Crystal record: HfZr2O (Cmmm)

HfZr2O was modelled from HfTi2O (Cmmm; itself a constructed crystal) by replacing Ti by Zr.

Method
r2SCAN: meta-GGA DFT (our DFT code), gave the structure
PBEsol: plane-wave DFT (our DFT code), relaxed for itself

Computing times, on virtual CPUs of a shared AMD EPYC server
Method | k-points | One run
r2SCAN (our DFT code) | 10×10×13 | 60 s on 1 CPU
PBEsol (our DFT code) | 10×10×13 | 39 s on 1 CPU
LAK (VASP) | 10×10×13 | not given
HSE06 (our DFT code) | 8×8×11 | 29 s on 6 CPUs
One run is the wall time to compute the 4-atom cell from scratch, at fixed geometry with those k-points, plus any analysis of its bands, orbitals and charges, which differs between methods.

The plasma energy is the unscreened one, from the bands' slopes on the Fermi surface, which was sampled on a fine grid of its own, and not on the k-mesh. It is not the plasmon's energy, which is shifted by transitions between bands. Among metals that have been measured, Drude fits to optical data mostly come within 10% of such values for simple and noble metals. They are up to about 40% lower for transition metals and their compounds, and lower still for strongly correlated ones. The mean over directions is a root mean square. Spin-orbit coupling can matter with Hf: in tests on metals with 5d elements, it lowered the plasma energy by 5% typically and 17% at most. The resistivity is only the part that phonons cause in a perfect, ordered crystal, by the Boltzmann equation with harmonic phonons and no thermal expansion. In tests, half of 74 compounds measured 1.1 to 2 times r2SCAN's value, or 1.2 to 2.1 times PBEsol's, in part from their defects. A quarter measured more, carbides often several times as much, and a few about a third less than was computed. Oxides are less sure: in IrO₂, both functionals give only about a quarter of a clean crystal's value. Spin-orbit coupling is left out, and can matter with Hf: in tests with Ta, W, Re, Ir and Pt, leaving it out put the resistivity 4 to 36% low. The mean over directions is the inverse of the mean conductivity, and is near a polycrystal's value.

Structure
The crystal is orthorhombic (Cmmm). Its primitive cell in extended XYZ format, in Å:
4
Lattice="2.4495 -4.4854 0 2.4495 4.4854 0 0 0 3.1827" pbc="T T T"
O 2.45 0 0
Zr 2.45 -1.546 1.591
Zr 2.45 1.546 1.591
Hf 0 0 0

Stability
At 0 K, r2SCAN finds no imaginary vibration in a supercell of 144 atoms.

Properties
Property | Method and value
Formation energy (eV/atom) | r2SCAN gives −1.490, PBEsol gives −1.439
Volume per atom (Å³) | r2SCAN gives 17.48, PBEsol gives 17.01
Resistivity from phonons at 300 K (mean over directions), in μΩ cm | r2SCAN gives 24.0, PBEsol gives 23.0
Drude plasma energy (mean over directions), in eV | r2SCAN gives 4.04, PBEsol gives 3.92

It has no band gap in r2SCAN, and the states at the Fermi level are mainly Zr d and Hf d. It has none in HSE06 either.